Relaxed structures from a DFT study of these cases:
- cleavage on the (111) plane of RhAl (Pm-3m)
- the (111) surface of RhAl (Pm-3m)

They can include metastable forms, forms that only their symmetry keeps from distorting, and reference structures, such as a clean host or a free molecule. Many lattices were held, and may come from another functional. Learned potentials proposed many of the starting structures, and made any amorphous part.

A slab (9 Al and 9 Rh atoms), relaxed in r2SCAN with the first 4 atoms held:
18
Lattice="4.2093 0 0 2.1047 3.6454 0 0 0 27.1" pbc="T T F"
Al 0 0 12.265
Rh 4.209 2.43 13.124
Al 2.105 1.215 13.983
Rh 0 0 14.842
Rh 2.105 1.215 6.433
Al 0 0 7.077
Rh 4.209 2.43 8.025
Al 2.105 1.215 8.82
Rh 0 0 9.733
Al 4.209 2.43 10.523
Rh 2.105 1.215 11.425
Al 4.209 2.43 15.696
Rh 2.105 1.215 16.541
Al 0 0 17.43
Rh 4.209 2.43 18.208
Al 2.105 1.215 19.272
Rh 0 0 19.909
Al 4.209 2.43 20.759

A slab (18 Al and 18 Rh atoms), relaxed in r2SCAN with the first 8 atoms held:
36
Lattice="4.2093 0 0 0 7.2908 0 0 0 27.1" pbc="T T F"
Al 0 0 12.265
Al 2.105 3.645 12.265
Rh 0 2.43 13.124
Rh 2.105 6.076 13.124
Al 2.105 1.215 13.983
Al 0 4.861 13.983
Rh 0 0 14.842
Rh 2.105 3.645 14.842
Rh 2.105 1.215 6.433
Rh 0 4.861 6.433
Al 0 0 7.076
Al 2.105 3.645 7.076
Rh 0 2.43 8.025
Rh 2.105 6.076 8.025
Al 2.105 1.215 8.82
Al 0 4.861 8.82
Rh 0 0 9.734
Rh 2.105 3.645 9.734
Al 0 2.43 10.523
Al 2.105 6.076 10.523
Rh 2.105 1.215 11.426
Rh 0 4.861 11.426
Al 0 2.43 15.694
Al 2.105 6.076 15.694
Rh 2.105 1.215 16.54
Rh 0 4.861 16.54
Al 0 0 17.429
Al 2.105 3.645 17.429
Rh 0 2.43 18.206
Rh 2.105 6.076 18.206
Al 2.105 1.215 19.272
Al 0 4.861 19.272
Rh 0 0 19.907
Rh 2.105 3.645 19.907
Al 0 2.43 20.757
Al 2.105 6.076 20.757

A slab (18 Al and 18 Rh atoms), relaxed in r2SCAN with the first 10 atoms held:
36
Lattice="4.2093 0 0 0 7.2908 0 0 0 28" pbc="T T F"
Al 0 0 12.264
Al 2.105 3.645 12.264
Rh 0 2.43 13.123
Rh 2.105 6.076 13.123
Al 2.105 1.215 13.982
Al 0 4.86 13.982
Rh 0 0 14.842
Rh 2.105 3.645 14.842
Al 0 2.43 15.701
Al 2.105 6.076 15.701
Rh 2.105 1.234 6.48
Al 0 0.01 7.082
Al 2.105 3.636 7.143
Rh 0 2.466 8.033
Rh 2.105 6.045 8.024
Al 0 4.868 8.693
Al 2.105 1.214 8.852
Rh 2.105 3.656 9.734
Rh 0 7.279 9.748
Al 0 2.434 10.521
Al 2.105 6.07 10.526
Rh 2.105 1.219 11.431
Rh 0 4.855 11.421
Rh 2.105 1.211 16.534
Rh 0 4.866 16.544
Al 2.105 3.651 17.439
Al 0 7.287 17.443
Rh 0 2.442 18.217
Rh 2.105 6.065 18.23
Al 2.105 1.216 19.113
Al 0 4.853 19.272
Rh 2.105 3.676 19.941
Rh 0 7.255 19.932
Al 2.105 6.085 20.822
Al 0 2.42 20.883
Rh 2.105 1.196 21.485
